Relaxed surfaces of CaB2C2 (I4/mcm)

Miller indices refer to the conventional cell with roughly a = 5.3 Å, c = 7.4 Å. A slab's termination, or an adsorbate's site, needn't be the most stable one. Unless it was free, the lattice is the bulk crystal's, which may come from another functional.

A (100) slab (16 B, 16 C and 8 Ca atoms), relaxed in r2SCAN:
40
Lattice="5.3355 0 0 0 7.4183 0 0 0 25.6911" pbc="T T F"
Ca 0 5.564 7.695
C 3.487 3.871 8.447
C 1.848 7.257 8.447
B 2.102 3.813 8.551
B 3.234 7.314 8.551
C 0.849 3.812 9.304
C 4.487 7.315 9.304
B 0.71 0.002 9.422
B 4.626 3.708 9.422
Ca 2.668 1.855 10.147
Ca 2.668 5.564 10.339
B 0.734 3.718 10.92
B 4.601 7.409 10.92
C 0.834 0.057 11.035
C 4.502 3.652 11.035
C 3.511 0.012 11.987
C 1.825 3.697 11.987
B 1.917 0.025 12.108
B 3.418 3.685 12.108
Ca 0 1.855 12.829
Ca 0 5.564 12.862
B 1.917 3.734 13.583
B 3.418 7.394 13.583
C 3.511 3.721 13.704
C 1.825 7.406 13.704
C 0.834 3.767 14.657
C 4.502 7.361 14.657
B 0.734 0.009 14.771
B 4.601 3.7 14.771
Ca 2.668 1.855 15.352
Ca 2.668 5.564 15.544
B 0.71 3.711 16.27
B 4.626 7.417 16.27
C 0.849 0.103 16.388
C 4.487 3.606 16.388
B 2.102 0.104 17.14
B 3.234 3.605 17.14
C 3.487 0.162 17.244
C 1.848 3.547 17.244
Ca 0 1.855 17.996

A (100) slab (16 B, 16 C and 8 Ca atoms), relaxed in r2SCAN:
40
Lattice="5.3355 0 0 0 7.4183 0 0 0 26.8768" pbc="T T F"
C 0.658 0 7.839
B 4.622 0 7.789
C 3.41 0 8.622
B 1.88 0 8.681
Ca 5.248 1.778 9.48
Ca 5.248 5.64 9.48
B 3.341 0 10.203
C 3.535 3.709 10.294
C 1.764 0 10.353
B 2.137 3.709 10.429
C 0.87 3.709 11.136
C 4.441 0 11.297
B 4.638 3.709 11.331
B 0.703 0 11.418
Ca 2.665 1.8 12.13
Ca 2.665 5.619 12.13
B 0.769 3.709 12.804
B 4.552 0 12.888
C 4.543 3.709 12.917
C 0.801 0 13.032
C 1.866 3.709 13.845
C 3.461 0 13.959
B 3.452 3.709 13.989
B 1.899 0 14.073
Ca 0.003 1.91 14.747
Ca 0.003 5.509 14.747
B 3.365 0 15.546
B 1.965 3.709 15.459
C 3.563 3.709 15.58
C 1.797 0 15.74
B 0.531 0 16.448
C 0.904 3.709 16.524
C 4.468 0 16.582
B 4.662 3.709 16.674
Ca 2.755 1.931 17.397
Ca 2.755 5.488 17.397
B 0.788 3.709 18.195
C 4.593 3.709 18.255
C 2.01 3.709 19.038
B 3.382 3.709 19.088

A (100) slab (24 B, 24 C and 12 Ca atoms), relaxed in r2SCAN with the first 22 atoms held:
60
Lattice="5.3355 0 0 0 7.4183 0 0 0 31.0266" pbc="T T F"
Ca 0 1.855 12.846
Ca 0 5.564 12.846
B 3.409 0 13.587
B 1.927 3.709 13.587
C 1.818 0 13.696
C 3.518 3.709 13.696
C 4.485 0 14.663
C 0.85 3.709 14.663
B 0.741 0 14.772
B 4.595 3.709 14.772
Ca 2.668 1.855 15.513
Ca 2.668 5.564 15.513
B 4.595 0 16.254
B 0.741 3.709 16.254
C 0.85 0 16.364
C 4.485 3.709 16.364
C 3.518 0 17.331
C 1.818 3.709 17.331
B 1.927 0 17.44
B 3.409 3.709 17.44
Ca 0 1.855 18.181
Ca 0 5.564 18.181
Ca 0 5.564 7.688
C 3.489 3.873 8.442
C 1.847 7.254 8.442
B 2.103 3.817 8.545
B 3.232 7.311 8.545
C 0.851 3.815 9.301
C 4.485 7.313 9.301
B 0.709 -0.001 9.416
B 4.627 3.71 9.416
Ca 2.668 1.855 10.137
Ca 2.668 5.564 10.337
B 0.734 3.713 10.918
B 4.601 7.414 10.918
C 0.835 0.059 11.028
C 4.501 3.65 11.028
C 3.512 0.018 11.987
C 1.824 3.691 11.987
B 1.918 0.035 12.102
B 3.417 3.674 12.102
B 1.918 3.744 18.925
B 3.417 7.383 18.925
C 3.512 3.727 19.039
C 1.824 7.4 19.039
C 0.835 3.768 19.999
C 4.501 7.359 19.999
B 0.734 0.004 20.108
B 4.601 3.705 20.108
Ca 2.668 1.855 20.689
Ca 2.668 5.564 20.89
B 4.627 0.001 21.611
B 0.709 3.708 21.611
C 0.851 0.106 21.726
C 4.485 3.604 21.726
B 2.103 0.107 22.482
B 3.232 3.602 22.482
C 3.489 0.164 22.584
C 1.847 3.545 22.584
Ca 0 1.855 23.339
